Relaxed structures from a DFT study of these cases:
- a Se vacancy with added 2 H near the interface of amorphous HfO2 on monolayer WSe2
- a Se vacancy near the interface of amorphous HfO2 on monolayer WSe2

They can include metastable forms and reference structures, such as a clean host or a free molecule. Learned potentials proposed many of the starting structures, and made any amorphous part.

A periodic cell (H10Hf50O104Se31W16, charge +1, net moment 1 μB), relaxed in HSE06+D3(BJ):
211
Lattice="13.1978 0 0 0 11.4296 0 0 0 20.1295" pbc="T T T"
Se 5.219 0.663 1.434
Se 6.928 3.503 1.421
Se 8.544 0.589 1.522
Se 3.504 3.473 1.497
Se 10.235 3.46 1.533
Se 5.201 6.343 1.498
Se 8.569 6.375 1.515
Se 3.533 9.237 1.544
Se 6.928 9.227 1.513
Se 1.922 0.576 1.569
Se 11.845 0.608 1.587
Se 0.272 3.464 1.556
Se 11.859 6.332 1.563
Se 1.908 6.359 1.563
Se 0.282 9.194 1.584
Se 10.22 9.211 1.572
W 5.249 2.57 3.024
W 8.533 2.517 3.13
W 6.892 5.387 3.109
W 5.233 8.278 3.124
W 6.783 11.107 3.127
W 1.921 2.485 3.197
W 11.834 2.515 3.226
W 0.286 5.372 3.217
W 3.568 5.383 3.155
W 10.194 5.374 3.178
W 11.841 8.228 3.23
W 1.944 8.255 3.231
W 8.541 8.267 3.188
W 3.687 11.102 3.167
W 10.174 11.101 3.227
W 0.293 11.082 3.252
H 5.255 0.15 4.153
Se 3.611 3.43 4.742
Se 6.881 3.449 4.727
Se 5.247 6.354 4.747
Se 8.424 0.636 4.806
Se 10.148 3.469 4.832
Se 1.948 6.322 4.85
Se 8.514 6.325 4.795
Se 3.651 9.225 4.843
Se 6.841 9.232 4.808
Se 2.029 0.594 4.853
Se 11.823 0.62 4.896
Se 0.289 3.465 4.867
Se 11.822 6.31 4.872
Se 0.29 9.177 4.9
Se 10.175 9.192 4.876
H 4.758 3.467 6.476
H 5.868 6.623 7.043
O 5.346 3.444 7.247
H 2.875 5.734 7.159
H 8.497 7.058 7.322
H 0.412 0.369 7.513
O 3.579 6.11 7.697
O 0.164 10.885 7.709
O 1.03 2.145 7.761
O 11.05 2.498 7.837
O 6.188 6.288 7.89
O 8.417 7.742 7.995
Hf 6.047 1.691 8.17
O 2.846 9.434 8.177
O 4.079 0.995 8.253
O 8.021 1.346 8.45
O 13.144 5.072 8.482
Hf 12.752 3.201 8.605
O 1.077 7.694 8.551
Hf 5.001 4.827 8.855
O 11.966 8.65 8.908
O 10.71 6.409 9.02
O 6.067 11.236 9.004
Hf 2.447 1.921 9.092
Hf 3.027 7.589 9.08
Hf 0.672 9.675 9.107
O 3.223 3.855 9.209
Hf 10.034 8.27 9.309
O 5.083 8.63 9.257
Hf 4.097 10.515 9.288
Hf 9.997 2.032 9.369
Hf 12.761 6.716 9.547
Hf 6.843 7.52 9.48
O 5.914 2.982 9.621
O 8.822 3.742 9.612
O 9.92 11.207 9.731
O 2.145 0.003 9.807
O 8.139 9.207 9.85
Hf 7.885 11.236 9.915
O 0.861 2.902 10.235
O 6.543 5.468 10.225
O 4.26 6.257 10.154
O 11.762 1.329 10.327
O 11.342 3.643 10.312
Hf 9.962 5.198 10.583
O 1.762 6.226 10.614
O 2.309 9.046 10.604
O 8.832 7.045 10.718
O 13.091 10.575 10.921
O 8.441 1.464 11.086
O 3.225 2.141 11.119
Hf 7.364 3.348 11.053
Hf 2.331 4.316 11.066
O 13.18 8.007 11.177
O 10.528 8.979 11.222
O 11.606 6.082 11.377
O 4.317 10.778 11.351
Hf 11.197 11.09 11.376
O 6.423 7.877 11.561
O 7.117 10.51 11.698
Hf 12.639 2.612 11.825
Hf 1.727 10.985 11.844
Hf 5.29 6.103 11.934
O 8.866 4.386 12.107
Hf 1.775 7.726 12.122
Hf 8.491 8.748 12.083
O 6.312 1.891 12.23
O 3.802 4.742 12.336
Hf 4.409 1.291 12.43
O 0.864 4.192 12.408
O 3.868 7.83 12.482
O 0.789 1.232 12.65
O 6.352 4.433 12.554
Hf 5.318 9.392 12.614
Hf 11.749 7.651 12.654
O 11.301 1.207 12.791
O 9.403 10.67 12.887
Hf 7.666 0.534 13.136
O 1.4 9.475 13.16
O 11.754 3.697 13.322
O 2.97 0.18 13.354
O 0.478 7.016 13.539
O 9.79 8.082 13.526
O 5.625 11.318 13.617
O 7.183 8.944 13.693
O 11.97 9.512 13.675
O 8.577 2.279 13.764
O 3.704 2.506 13.96
Hf 7.891 4.26 13.953
Hf 13.196 5.025 14.128
O 11.45 6.205 14.143
O 5.298 6.336 14.06
O 8.027 6.256 14.116
Hf 10.543 2.388 14.276
Hf 4.342 4.367 14.423
Hf 1.89 1.549 14.465
O 2.777 5.605 14.588
O 4.853 9.025 14.629
O 0.661 3.103 14.834
Hf 10.304 10.024 14.775
O 6.291 3.901 15.093
Hf 6.679 7.576 15.108
Hf 0.384 9.416 15.09
O 7.686 11.402 15.118
O 9.631 4.267 15.153
Hf 9.784 6.514 15.186
Hf 3.551 7.311 15.246
O 10.21 0.643 15.319
O 1.25 11.263 15.445
Hf 5.643 10.77 15.568
O 2.135 8.634 15.757
O 10.208 8.369 15.968
O 11.956 10.337 16.025
O 11.503 2.593 16.118
O 13.161 5.176 16.134
O 5.231 7.119 16.408
O 2.296 2.098 16.469
O 4.26 3.968 16.51
O 7.988 6.884 16.459
O 6.699 9.378 16.586
O 6.086 1.165 16.661
O 13.006 7.999 16.744
O 4.033 11.109 16.811
O 8.152 2.87 16.885
Hf 0.247 3.221 16.907
Hf 8.316 0.795 16.952
Hf 6.217 3.4 17.082
O 10.224 5.845 17.103
O 2.989 6.61 17.061
Hf 11.406 0.579 17.159
O 9.606 10.628 17.212
Hf 10.116 3.735 17.286
Hf 1.958 0.173 17.412
O 0.093 1.198 17.601
Hf 1.717 8.026 17.805
Hf 12.411 6.161 17.863
Hf 10.724 8.939 17.855
O 9.98 1.699 18.01
O 6.465 5.154 18.046
Hf 3.227 3.133 18.076
O 11.927 4.13 18.159
Hf 4.748 6.497 18.226
Hf 8.156 6.432 18.339
O 1.393 9.966 18.288
Hf 5.094 0.522 18.433
O 1.434 3.776 18.363
O 7.306 0.061 18.548
Hf 7.073 9.445 18.548
O 5.233 2.598 18.663
O 8.863 8.379 18.654
O 11.762 10.541 18.709
O 3.125 1.152 18.784
O 0.829 6.637 18.849
O 9.012 4.589 18.937
O 11.328 7.444 18.911
O 6.468 7.505 18.914
O 3.627 8.099 18.925
H 12.709 10.388 18.872
O 3.626 4.994 19.112
H 4.138 8.929 19.122
O 5.258 10.085 19.132
H 2.704 5.302 19.188
H 8.495 4.003 19.498

A periodic cell (H10Hf50O104Se31W16, charge +1, net moment 1 μB), relaxed in HSE06+D3(BJ):
211
Lattice="13.1978 0 0 0 11.4296 0 0 0 20.1295" pbc="T T T"
Se 5.252 0.636 1.436
Se 8.62 0.636 1.448
Se 1.917 0.613 1.54
Se 0.276 3.502 1.537
Se 3.559 3.478 1.536
Se 6.86 3.476 1.489
Se 10.231 3.486 1.522
Se 5.205 6.365 1.529
Se 8.553 6.359 1.518
Se 6.938 9.199 1.483
Se 11.87 0.633 1.561
Se 11.864 6.349 1.555
Se 1.932 6.379 1.573
Se 0.302 9.21 1.574
Se 10.232 9.213 1.55
Se 3.549 9.279 1.566
W 6.935 11.134 3.041
W 5.181 2.46 3.124
W 8.543 2.52 3.123
W 6.881 5.391 3.138
W 5.242 8.317 3.141
W 1.914 2.518 3.185
W 11.841 2.537 3.206
W 0.292 5.398 3.213
W 3.579 5.401 3.185
W 10.198 5.389 3.175
W 11.853 8.248 3.215
W 1.953 8.285 3.231
W 8.553 8.269 3.168
W 0.304 11.111 3.238
W 10.198 11.122 3.191
W 3.63 11.229 3.165
H 4.823 0.922 4.163
Se 6.877 3.427 4.736
Se 8.476 0.647 4.796
Se 3.563 3.455 4.783
Se 10.155 3.483 4.821
Se 8.522 6.342 4.799
Se 5.252 6.391 4.771
Se 10.185 9.213 4.848
Se 3.651 9.311 4.826
Se 6.878 9.297 4.776
Se 11.829 0.64 4.871
Se 1.986 0.652 4.87
Se 0.281 3.491 4.857
Se 11.826 6.336 4.863
Se 1.945 6.356 4.857
Se 0.295 9.204 4.889
H 4.762 3.458 6.486
H 5.865 6.622 7.052
H 2.863 5.711 7.185
O 5.35 3.438 7.255
H 8.495 7.063 7.323
H 0.411 0.364 7.519
O 3.577 6.099 7.701
O 0.167 10.878 7.709
O 1.028 2.136 7.763
O 11.046 2.494 7.837
O 6.186 6.285 7.898
O 8.417 7.739 8.004
Hf 6.047 1.684 8.178
O 2.847 9.425 8.181
O 4.078 0.987 8.255
O 8.02 1.338 8.455
O 13.142 5.063 8.485
Hf 12.75 3.192 8.607
O 1.076 7.685 8.553
Hf 5.002 4.821 8.862
O 11.966 8.643 8.915
O 10.711 6.4 9.029
O 6.066 11.231 9.015
Hf 2.446 1.912 9.095
Hf 3.026 7.581 9.084
Hf 0.672 9.666 9.108
O 3.224 3.846 9.21
Hf 10.035 8.261 9.319
O 5.083 8.623 9.265
Hf 4.096 10.508 9.292
Hf 9.997 2.025 9.37
Hf 6.845 7.514 9.488
O 5.915 2.976 9.627
O 8.822 3.735 9.619
Hf 12.762 6.707 9.552
O 9.92 11.199 9.734
O 2.145 11.423 9.81
O 8.142 9.2 9.862
Hf 7.885 11.229 9.923
O 0.862 2.894 10.236
O 6.543 5.466 10.23
O 4.256 6.248 10.161
O 11.769 1.32 10.319
O 11.341 3.633 10.315
Hf 9.962 5.19 10.592
O 1.758 6.215 10.615
O 2.307 9.035 10.607
O 8.835 7.038 10.729
O 13.091 10.564 10.922
O 8.441 1.456 11.092
O 3.226 2.133 11.12
Hf 7.366 3.337 11.06
Hf 2.332 4.306 11.067
O 13.179 7.996 11.183
O 10.53 8.971 11.232
O 11.607 6.07 11.386
O 4.312 10.769 11.356
Hf 11.199 11.084 11.374
O 6.424 7.87 11.57
O 7.114 10.503 11.705
Hf 12.639 2.603 11.823
Hf 1.728 10.97 11.848
Hf 5.29 6.096 11.939
O 8.866 4.377 12.116
Hf 1.775 7.714 12.126
Hf 8.492 8.745 12.094
O 6.311 1.882 12.237
O 3.803 4.732 12.338
Hf 4.407 1.284 12.435
O 0.865 4.181 12.41
O 3.868 7.821 12.488
O 0.787 1.219 12.647
O 6.353 4.426 12.556
Hf 5.318 9.386 12.617
Hf 11.749 7.642 12.661
O 11.298 1.203 12.78
O 9.4 10.659 12.895
Hf 7.664 0.524 13.147
O 1.405 9.46 13.163
O 11.748 3.689 13.319
O 2.967 0.171 13.358
O 0.474 7.006 13.543
O 9.791 8.08 13.544
O 5.621 11.309 13.621
O 7.185 8.94 13.703
O 11.978 9.498 13.684
O 8.576 2.271 13.77
O 3.697 2.499 13.964
Hf 7.887 4.252 13.96
Hf 13.19 5.013 14.125
O 8.024 6.248 14.128
O 5.298 6.327 14.064
O 11.444 6.196 14.15
Hf 10.542 2.377 14.275
Hf 4.332 4.361 14.423
Hf 1.881 1.538 14.465
O 2.769 5.603 14.581
O 4.857 9.017 14.632
O 0.646 3.086 14.831
Hf 10.314 10.002 14.782
O 6.281 3.889 15.093
Hf 6.674 7.572 15.114
Hf 0.391 9.392 15.101
O 7.67 11.41 15.131
O 9.627 4.259 15.161
Hf 9.78 6.505 15.198
Hf 3.55 7.308 15.243
O 10.232 0.621 15.299
O 1.241 11.257 15.446
Hf 5.631 10.765 15.575
O 2.167 8.654 15.761
O 10.213 8.353 15.994
O 11.96 10.308 16.044
O 11.491 2.583 16.122
O 13.155 5.156 16.128
O 5.223 7.112 16.41
O 2.283 2.092 16.469
O 4.247 3.971 16.513
O 7.98 6.886 16.471
O 6.679 9.377 16.602
O 6.069 1.164 16.673
O 13.061 7.951 16.7
O 4.022 11.107 16.815
O 8.137 2.865 16.892
Hf 0.233 3.208 16.906
Hf 8.292 0.79 16.971
Hf 11.395 0.567 17.148
Hf 6.201 3.387 17.08
O 10.207 5.836 17.116
O 2.979 6.594 17.054
O 9.582 10.628 17.195
Hf 10.107 3.728 17.291
Hf 1.942 0.161 17.41
O 0.079 1.185 17.601
Hf 12.413 6.163 17.844
Hf 1.716 8.015 17.804
Hf 10.655 8.944 17.89
O 9.967 1.686 18.006
O 6.451 5.141 18.048
Hf 3.209 3.127 18.072
O 11.918 4.129 18.153
Hf 4.726 6.475 18.221
Hf 8.128 6.414 18.347
O 1.379 9.955 18.284
Hf 5.071 0.522 18.441
O 1.416 3.762 18.367
O 7.284 0.051 18.562
Hf 7.028 9.432 18.572
O 5.212 2.597 18.666
O 8.827 8.373 18.684
O 11.719 10.543 18.721
O 3.105 1.148 18.786
O 0.82 6.628 18.849
O 8.991 4.574 18.942
O 6.438 7.486 18.913
O 11.338 7.454 18.894
O 3.617 8.074 18.935
H 12.662 10.382 18.891
O 3.603 4.98 19.126
H 4.118 8.906 19.144
O 5.223 10.085 19.148
H 2.683 5.293 19.201
H 8.476 3.982 19.497

A periodic cell (H10Hf50O104Se31W16), relaxed in HSE06+D3(BJ):
211
Lattice="13.1978 0 0 0 11.4296 0 0 0 20.1295" pbc="T T T"
Se 5.278 0.639 1.537
Se 8.646 0.645 1.489
Se 6.873 3.459 1.538
Se 10.249 3.482 1.547
Se 8.574 6.345 1.537
Se 6.953 9.184 1.519
Se 1.933 0.632 1.567
Se 11.901 0.64 1.58
Se 0.304 3.51 1.563
Se 3.582 3.488 1.565
Se 1.968 6.377 1.605
Se 5.227 6.351 1.574
Se 11.89 6.351 1.567
Se 0.339 9.213 1.595
Se 10.259 9.208 1.564
Se 3.587 9.284 1.607
W 7.004 11.101 3.135
W 1.946 2.541 3.221
W 5.154 2.494 3.187
W 8.577 2.511 3.165
W 11.868 2.542 3.227
W 0.313 5.406 3.234
W 3.596 5.379 3.233
W 6.913 5.378 3.172
W 10.226 5.39 3.192
W 11.883 8.248 3.228
W 5.282 8.306 3.183
W 8.585 8.254 3.188
W 10.237 11.12 3.207
W 3.604 11.25 3.205
W 1.987 8.285 3.257
W 0.329 11.119 3.26
H 4.496 1.106 4.229
H 6.073 0.23 4.427
Se 8.572 0.641 4.84
Se 6.888 3.42 4.778
Se 10.188 3.492 4.847
Se 8.558 6.33 4.824
Se 5.278 6.374 4.803
Se 6.939 9.237 4.825
Se 11.86 0.643 4.891
Se 1.977 0.671 4.91
Se 0.302 3.505 4.884
Se 3.584 3.463 4.889
Se 11.85 6.342 4.881
Se 1.961 6.359 4.885
Se 0.322 9.205 4.906
Se 10.221 9.207 4.863
Se 3.678 9.32 4.854
H 5.833 6.704 7.037
H 2.851 5.737 7.158
O 5.473 3.444 7.284
H 8.522 7.055 7.321
H 0.409 0.359 7.529
O 3.559 6.113 7.692
O 0.184 10.858 7.682
O 0.983 2.091 7.761
O 11 2.538 7.809
O 6.153 6.354 7.877
O 8.443 7.733 8.001
Hf 5.991 1.778 8.173
O 2.861 9.393 8.191
O 4.066 0.976 8.265
O 7.992 1.383 8.474
O 13.125 5.045 8.486
O 1.077 7.681 8.545
Hf 12.724 3.167 8.602
Hf 5.019 4.753 8.719
O 11.973 8.64 8.913
O 10.719 6.391 9.046
O 6.063 11.171 8.961
Hf 2.431 1.903 9.078
O 3.209 3.808 9.131
Hf 3.021 7.54 9.117
Hf 0.689 9.659 9.094
Hf 9.963 2.045 9.339
Hf 10.05 8.251 9.323
O 5.04 8.543 9.339
Hf 4.107 10.495 9.283
Hf 6.864 7.507 9.479
O 8.801 3.759 9.625
Hf 12.78 6.693 9.563
O 5.839 2.955 9.742
O 9.9 11.251 9.701
O 2.143 11.406 9.8
O 8.16 9.211 9.86
Hf 7.845 11.239 9.89
O 11.823 1.348 10.202
O 0.885 2.938 10.214
O 6.508 5.533 10.169
O 4.093 6.05 10.216
O 11.326 3.64 10.32
Hf 9.961 5.191 10.614
O 1.659 6.238 10.604
O 2.285 9.036 10.616
O 8.845 7.044 10.738
O 13.088 10.577 10.903
Hf 2.403 4.363 10.995
O 8.4 1.452 11.101
O 3.221 2.126 11.108
Hf 7.354 3.319 11.052
O 13.154 8.02 11.2
O 10.53 9.002 11.227
O 4.315 10.769 11.348
Hf 11.205 11.136 11.294
O 11.611 6.069 11.403
O 6.426 7.86 11.58
O 7.099 10.506 11.694
Hf 12.679 2.646 11.78
Hf 1.723 10.972 11.835
Hf 5.263 6.08 11.893
O 8.89 4.345 12.135
Hf 1.752 7.732 12.132
Hf 8.493 8.769 12.081
O 6.31 1.912 12.316
Hf 4.402 1.293 12.428
O 0.917 4.209 12.38
O 3.809 4.681 12.378
O 6.385 4.463 12.513
O 3.857 7.808 12.461
O 0.772 1.222 12.64
O 11.264 1.273 12.648
Hf 5.317 9.379 12.597
Hf 11.739 7.65 12.667
O 9.389 10.656 12.898
Hf 7.661 0.522 13.146
O 1.404 9.472 13.164
O 2.962 0.171 13.345
O 11.798 3.704 13.307
O 9.782 8.071 13.535
O 0.469 7.045 13.572
O 5.614 11.294 13.615
O 7.192 8.947 13.708
O 11.983 9.478 13.729
O 8.597 2.252 13.799
Hf 7.871 4.225 13.949
O 3.69 2.477 13.984
Hf 0.037 5.022 14.107
O 8.012 6.222 14.127
O 5.272 6.308 14.058
Hf 10.57 2.387 14.221
O 11.453 6.191 14.155
Hf 4.29 4.36 14.42
Hf 1.87 1.524 14.455
O 2.723 5.611 14.576
O 4.858 9.002 14.616
O 0.662 3.09 14.825
Hf 10.303 9.973 14.781
O 7.669 0.014 15.14
O 10.448 0.581 15.15
O 6.245 3.861 15.069
Hf 6.659 7.551 15.081
Hf 0.388 9.348 15.118
O 9.622 4.255 15.154
Hf 9.774 6.484 15.182
Hf 3.545 7.306 15.237
O 1.209 11.248 15.441
Hf 5.621 10.76 15.566
O 2.202 8.675 15.771
O 10.208 8.312 15.997
O 11.481 2.597 16.103
O 13.155 5.142 16.118
O 11.959 10.193 16.148
O 5.218 7.119 16.406
O 2.275 2.079 16.471
O 4.221 3.985 16.526
O 7.959 6.897 16.457
O 6.653 9.392 16.62
O 6.049 1.149 16.691
O 13.134 7.874 16.657
O 4.008 11.1 16.811
O 8.107 2.866 16.895
Hf 0.22 3.208 16.894
Hf 8.24 0.785 17.01
O 2.978 6.577 17.047
O 9.563 10.642 17.026
Hf 11.395 0.567 17.066
Hf 6.171 3.38 17.065
O 10.166 5.829 17.124
Hf 10.089 3.723 17.269
Hf 1.919 0.143 17.398
O 0.062 1.174 17.583
Hf 12.416 6.168 17.82
Hf 1.724 7.995 17.81
O 9.947 1.657 17.945
Hf 10.621 8.98 17.869
O 6.451 5.131 18.025
Hf 3.186 3.115 18.073
O 11.9 4.131 18.133
Hf 4.722 6.447 18.208
Hf 8.132 6.409 18.321
O 1.382 9.934 18.276
Hf 5.037 0.511 18.445
O 1.395 3.749 18.369
O 7.277 0.03 18.594
Hf 6.977 9.408 18.589
O 5.191 2.586 18.662
O 8.806 8.394 18.665
O 3.082 1.132 18.788
O 11.359 7.502 18.839
O 11.577 10.621 18.751
O 8.981 4.567 18.94
O 0.811 6.612 18.853
O 6.428 7.461 18.918
O 3.617 8.037 18.95
H 12.496 10.481 19.017
O 3.592 4.965 19.134
H 2.676 5.287 19.223
H 4.1 8.872 19.177
O 5.189 10.086 19.174
H 8.46 3.985 19.501

A periodic cell (H10Hf50O104Se31W16, charge -1, net moment 1 μB), relaxed in HSE06+D3(BJ):
211
Lattice="13.1978 0 0 0 11.4296 0 0 0 20.1295" pbc="T T T"
Se 5.199 0.648 1.528
Se 8.62 0.66 1.487
Se 6.934 3.51 1.476
Se 10.277 3.51 1.53
Se 8.565 6.394 1.523
Se 6.912 9.258 1.541
Se 1.878 0.643 1.561
Se 11.863 0.647 1.586
Se 0.315 3.489 1.587
Se 3.567 3.452 1.579
Se 1.94 6.332 1.601
Se 5.202 6.344 1.558
Se 11.882 6.355 1.567
Se 0.296 9.204 1.586
Se 3.541 9.189 1.557
Se 10.225 9.231 1.57
W 5.312 2.545 3.139
W 8.601 2.562 3.135
W 6.917 5.403 3.145
W 6.938 11.23 3.118
W 11.858 2.549 3.233
W 0.293 5.389 3.243
W 3.586 5.355 3.22
W 10.213 5.413 3.183
W 1.946 8.245 3.241
W 5.22 8.294 3.169
W 8.549 8.293 3.185
W 11.848 8.251 3.227
W 3.53 11.083 3.187
W 10.197 11.138 3.215
W 1.942 2.503 3.251
W 0.289 11.107 3.25
H 6.01 1.081 4.094
H 4.51 0.199 4.447
Se 8.527 0.697 4.84
Se 6.952 3.489 4.782
Se 10.187 3.518 4.841
Se 5.268 6.364 4.784
Se 8.536 6.37 4.81
Se 6.861 9.327 4.789
Se 1.96 0.605 4.896
Se 11.833 0.644 4.892
Se 3.658 3.404 4.852
Se 0.299 3.49 4.898
Se 1.951 6.326 4.881
Se 11.828 6.348 4.882
Se 0.29 9.191 4.895
Se 3.61 9.216 4.867
Se 10.182 9.223 4.864
H 2.954 5.824 7.033
H 5.881 6.684 7.021
O 5.506 3.447 7.294
H 8.522 7.097 7.299
H 0.421 0.349 7.509
O 3.577 6.118 7.707
O 0.185 10.86 7.702
O 0.999 2.084 7.767
O 11.003 2.545 7.812
O 6.18 6.351 7.877
O 8.453 7.748 8.007
Hf 6.007 1.776 8.169
O 2.867 9.392 8.204
O 4.084 0.973 8.278
O 8.005 1.383 8.489
O 13.13 5.038 8.508
Hf 12.737 3.157 8.596
O 1.084 7.678 8.551
Hf 5.035 4.753 8.715
O 11.981 8.64 8.923
O 6.077 11.167 8.973
Hf 2.446 1.9 9.079
O 3.231 3.8 9.14
O 10.728 6.389 9.056
Hf 3.027 7.534 9.117
Hf 0.701 9.658 9.099
Hf 9.974 2.048 9.34
Hf 10.06 8.249 9.329
O 5.051 8.541 9.347
Hf 4.12 10.492 9.292
Hf 6.874 7.509 9.479
O 8.809 3.759 9.635
Hf 12.789 6.69 9.57
O 5.855 2.949 9.748
O 9.91 11.258 9.706
O 2.157 11.405 9.808
O 8.172 9.213 9.876
Hf 7.854 11.241 9.903
O 11.849 1.347 10.182
O 0.9 2.939 10.214
O 6.514 5.539 10.172
O 4.097 6.048 10.221
O 11.331 3.634 10.327
Hf 9.97 5.189 10.623
O 1.667 6.237 10.611
O 2.294 9.035 10.625
O 8.856 7.043 10.746
O 13.1 10.575 10.908
Hf 2.419 4.364 10.994
O 8.403 1.45 11.115
O 3.232 2.119 11.117
Hf 7.362 3.313 11.059
O 13.162 8.019 11.206
O 10.54 9.008 11.234
Hf 11.22 11.142 11.286
O 11.621 6.065 11.412
O 4.326 10.766 11.359
O 6.436 7.861 11.589
O 7.104 10.506 11.707
Hf 12.693 2.649 11.773
Hf 1.733 10.969 11.841
Hf 5.273 6.08 11.897
O 8.902 4.341 12.145
Hf 1.762 7.732 12.137
Hf 8.503 8.77 12.089
O 6.316 1.913 12.335
Hf 4.409 1.289 12.439
O 0.931 4.204 12.38
O 3.823 4.675 12.38
O 6.399 4.466 12.514
O 3.868 7.807 12.474
O 0.775 1.218 12.642
O 11.261 1.287 12.62
Hf 5.33 9.379 12.612
Hf 11.751 7.649 12.673
O 9.39 10.653 12.912
Hf 7.665 0.52 13.164
O 1.41 9.469 13.168
O 11.808 3.706 13.301
O 2.968 0.169 13.354
O 9.793 8.066 13.539
O 0.477 7.036 13.568
O 5.619 11.29 13.633
O 7.207 8.945 13.721
O 11.996 9.468 13.747
O 8.609 2.249 13.811
O 3.695 2.475 13.992
Hf 7.877 4.223 13.958
Hf 0.047 5.019 14.107
O 8.017 6.221 14.14
O 5.283 6.305 14.064
Hf 10.584 2.389 14.215
O 11.462 6.19 14.162
Hf 4.294 4.356 14.427
Hf 1.873 1.522 14.463
O 2.728 5.608 14.568
O 4.874 8.999 14.629
O 0.66 3.083 14.821
Hf 10.311 9.968 14.789
O 10.53 0.569 15.107
O 6.248 3.855 15.073
Hf 6.669 7.551 15.1
Hf 0.397 9.343 15.133
O 7.669 0.034 15.158
O 9.626 4.255 15.157
Hf 9.783 6.485 15.19
Hf 3.556 7.302 15.235
O 1.209 11.251 15.446
Hf 5.622 10.761 15.593
O 2.223 8.678 15.76
O 10.201 8.312 16.008
O 11.479 2.602 16.101
O 13.165 5.134 16.114
O 11.967 10.169 16.181
O 5.225 7.114 16.412
O 2.272 2.085 16.474
O 4.221 3.984 16.531
O 7.966 6.886 16.474
O 13.163 7.847 16.623
O 6.048 1.149 16.719
O 6.654 9.401 16.651
O 4.006 11.109 16.82
O 8.102 2.869 16.902
Hf 0.222 3.205 16.896
Hf 8.228 0.788 17.041
O 2.981 6.563 17.035
O 9.565 10.66 16.976
Hf 11.4 0.569 17.052
Hf 6.168 3.382 17.076
O 10.193 5.828 17.118
Hf 10.091 3.728 17.27
Hf 1.921 0.144 17.406
O 0.059 1.173 17.583
Hf 12.418 6.169 17.808
Hf 1.731 7.984 17.799
O 9.946 1.655 17.932
Hf 10.596 8.998 17.882
O 6.448 5.133 18.03
Hf 3.181 3.122 18.09
O 11.903 4.129 18.129
Hf 4.718 6.441 18.214
Hf 8.119 6.415 18.347
O 1.387 9.922 18.25
O 1.389 3.753 18.369
Hf 5.029 0.523 18.481
O 7.276 0.028 18.624
Hf 6.955 9.411 18.641
O 5.187 2.598 18.67
O 8.794 8.405 18.669
O 3.076 1.139 18.791
O 0.811 6.609 18.84
O 11.381 7.529 18.814
O 11.511 10.656 18.763
O 8.986 4.579 18.934
O 6.42 7.458 18.93
O 3.619 8.042 18.914
O 3.588 4.967 19.135
H 12.397 10.537 19.125
H 4.091 8.879 19.157
O 5.157 10.084 19.167
H 2.679 5.288 19.265
H 8.495 4.01 19.536
